Relaxed surfaces of Ti3SnC (Cmcm)

Miller indices refer to the conventional cell with roughly a = 3.2 Å, b = 11.5 Å, c = 8.5 Å. A slab's termination, or an adsorbate's site, needn't be the most stable one. Unless it was free, the lattice is the bulk crystal's, which may come from another functional.

A (010) slab (4 C, 4 Sn and 12 Ti atoms), relaxed in RPBE:
20
Lattice="3.2024 0 0 0 8.6025 0 0 0 26.1716" pbc="T T F"
Sn 0 2.151 7.254
Ti 0 4.678 8.851
Ti 0 8.226 8.851
Ti 1.601 2.151 9.817
C 1.601 4.315 10.156
C 1.601 8.589 10.156
Ti 1.601 6.452 10.579
Ti 0 0.309 11.522
Ti 0 3.993 11.522
Sn 1.601 2.151 13.116
Sn 0 6.452 13.056
Ti 1.601 4.61 14.65
Ti 1.601 8.294 14.65
Ti 0 2.151 15.592
C 0 0.013 16.016
C 0 4.288 16.016
Ti 0 6.452 16.354
Ti 1.601 0.377 17.32
Ti 1.601 3.924 17.32
Sn 1.601 6.452 18.917

A (010) slab with O added as an adsorbate (8 C, 1 O, 8 Sn and 24 Ti atoms), relaxed in RPBE with the first 26 atoms held:
41
Lattice="6.4048 0 0 0 8.6025 0 0 0 26.1716" pbc="T T F"
Sn 0 2.151 6.004
Sn 3.202 2.151 6.004
Ti 0 4.678 7.601
Ti 3.202 4.678 7.601
Ti 0 8.226 7.601
Ti 3.202 8.226 7.601
Ti 1.601 2.151 8.567
Ti 4.804 2.151 8.567
C 1.601 4.315 8.906
C 4.804 4.315 8.906
C 1.601 8.589 8.906
C 4.804 8.589 8.906
Ti 1.601 6.452 9.329
Ti 4.804 6.452 9.329
Ti 0 0.309 10.272
Ti 3.202 0.309 10.272
Ti 0 3.993 10.272
Ti 3.202 3.993 10.272
Sn 0 6.452 11.806
Sn 3.202 6.452 11.806
Sn 1.601 2.151 11.866
Sn 4.804 2.151 11.866
Ti 1.601 4.61 13.4
Ti 4.804 4.61 13.4
Ti 1.601 8.294 13.4
Ti 4.804 8.294 13.4
Ti 0 2.151 14.279
Ti 3.202 2.151 14.326
C 0 4.314 14.712
C 0 8.59 14.713
C 3.203 0.029 14.805
C 3.203 4.272 14.805
Ti 0 6.452 15.111
Ti 3.203 6.451 15.167
Ti 1.512 0.533 16.056
Ti 4.894 0.535 16.056
Ti 1.511 3.768 16.055
Ti 4.895 3.766 16.056
O 6.404 2.153 16.501
Sn 1.565 6.45 17.651
Sn 4.842 6.451 17.651

A (010) slab with O added as an adsorbate (8 C, 1 O, 8 Sn and 24 Ti atoms), relaxed in RPBE with the first 26 atoms held:
41
Lattice="6.4048 0 0 0 8.6025 0 0 0 26.1716" pbc="T T F"
Sn 0 2.151 6.004
Sn 3.202 2.151 6.004
Ti 0 4.678 7.601
Ti 3.202 4.678 7.601
Ti 0 8.226 7.601
Ti 3.202 8.226 7.601
Ti 1.601 2.151 8.567
Ti 4.804 2.151 8.567
C 1.601 4.315 8.906
C 4.804 4.315 8.906
C 1.601 8.589 8.906
C 4.804 8.589 8.906
Ti 1.601 6.452 9.329
Ti 4.804 6.452 9.329
Ti 0 0.309 10.272
Ti 3.202 0.309 10.272
Ti 0 3.993 10.272
Ti 3.202 3.993 10.272
Sn 0 6.452 11.806
Sn 3.202 6.452 11.806
Sn 1.601 2.151 11.866
Sn 4.804 2.151 11.866
Ti 1.601 4.61 13.4
Ti 4.804 4.61 13.4
Ti 1.601 8.294 13.4
Ti 4.804 8.294 13.4
Ti 3.229 2.151 14.254
Ti 6.378 2.151 14.254
C 0.021 0.028 14.774
C 3.181 0.028 14.774
C 0.021 4.273 14.774
C 3.181 4.273 14.774
Ti 3.205 6.452 15.149
Ti 6.402 6.452 15.149
Ti 4.804 0.355 16.044
Ti 4.804 3.946 16.044
Ti 1.601 0.596 16.146
Ti 1.601 3.706 16.146
O 1.601 2.151 17.207
Sn 1.601 6.452 17.725
Sn 4.804 6.452 17.667

A (130) slab (6 C, 6 Sn and 18 Ti atoms), relaxed in RPBE:
30
Lattice="7.5272 0 0 0 8.6025 0 0 0 20.788" pbc="T T F"
Sn 2.389 6.452 7.168
Ti 0.037 4.644 7.669
Ti 0.037 8.26 7.669
C 5.606 0.026 8.02
Sn 1.346 2.151 7.976
C 5.606 4.275 8.02
Ti 5.217 6.452 7.961
Ti 3.56 0.338 8.337
Ti 3.56 3.964 8.337
Ti 5.949 2.151 8.448
Sn 0.224 6.452 9.715
Ti 3.134 6.452 10.148
Ti 5.533 4.699 10.248
Ti 5.533 8.205 10.248
C 3.44 0 10.394
C 3.44 4.301 10.394
Ti 1.347 0.398 10.54
Ti 1.347 3.904 10.54
Ti 3.746 2.151 10.64
Sn 6.656 2.151 11.073
Ti 0.931 6.452 12.34
Ti 3.32 4.639 12.451
Ti 3.32 8.265 12.451
Ti 1.663 2.151 12.827
C 1.274 4.328 12.768
Sn 5.534 6.452 12.812
C 1.274 8.576 12.768
Ti 6.843 0.342 13.119
Ti 6.843 3.959 13.119
Sn 4.491 2.151 13.62

A (130) slab with O added as an adsorbate (6 C, 1 O, 6 Sn and 18 Ti atoms), relaxed in RPBE with the first 16 atoms held:
31
Lattice="7.5272 0 0 0 8.6025 0 0 0 20.788" pbc="T T F"
Sn 2.389 6.452 5.918
Ti 0.037 4.644 6.419
Ti 0.037 8.26 6.419
Sn 1.346 2.151 6.726
Ti 5.217 6.452 6.711
C 5.606 0.026 6.77
C 5.606 4.275 6.77
Ti 3.56 0.338 7.087
Ti 3.56 3.964 7.087
Ti 5.949 2.151 7.198
Sn 0.224 6.452 8.465
Ti 3.134 6.452 8.898
Ti 5.533 4.699 8.998
Ti 5.533 8.205 8.998
C 3.44 0 9.144
C 3.44 4.301 9.144
Ti 1.357 0.396 9.319
Ti 3.721 2.151 9.319
Ti 1.357 3.905 9.319
Sn 6.632 2.151 9.842
Ti 0.959 6.452 11.1
Ti 3.4 4.685 11.184
Ti 3.4 8.218 11.184
C 1.372 4.354 11.467
C 1.372 8.55 11.467
Ti 1.749 2.151 11.711
Sn 5.654 6.452 11.696
Ti 7.055 0.494 12.07
Ti 7.055 3.807 12.07
Sn 4.509 2.151 12.231
O 0.179 2.151 12.906

A (130) slab with O added as an adsorbate (6 C, 1 O, 6 Sn and 18 Ti atoms), relaxed in RPBE with the first 16 atoms held:
31
Lattice="7.5272 0 0 0 8.6025 0 0 0 20.788" pbc="T T F"
Sn 2.389 6.452 5.918
Ti 0.037 4.644 6.419
Ti 0.037 8.26 6.419
Sn 1.346 2.151 6.726
Ti 5.217 6.452 6.711
C 5.606 0.026 6.77
C 5.606 4.275 6.77
Ti 3.56 0.338 7.087
Ti 3.56 3.964 7.087
Ti 5.949 2.151 7.198
Sn 0.224 6.452 8.465
Ti 3.134 6.452 8.898
Ti 5.533 4.699 8.998
Ti 5.533 8.205 8.998
C 3.44 0 9.144
C 3.44 4.301 9.144
Ti 1.329 0.436 9.243
Ti 1.329 3.866 9.243
Ti 3.758 2.15 9.355
Sn 6.641 2.151 9.8
Ti 1.008 6.451 11.108
Ti 3.293 4.556 11.194
O 2.947 6.451 11.152
Ti 3.293 8.348 11.194
C 1.228 0.05 11.475
C 1.229 4.251 11.475
Sn 5.716 6.451 11.507
Ti 1.633 2.151 11.576
Ti 6.79 0.371 11.86
Ti 6.791 3.929 11.861
Sn 4.479 2.15 12.407
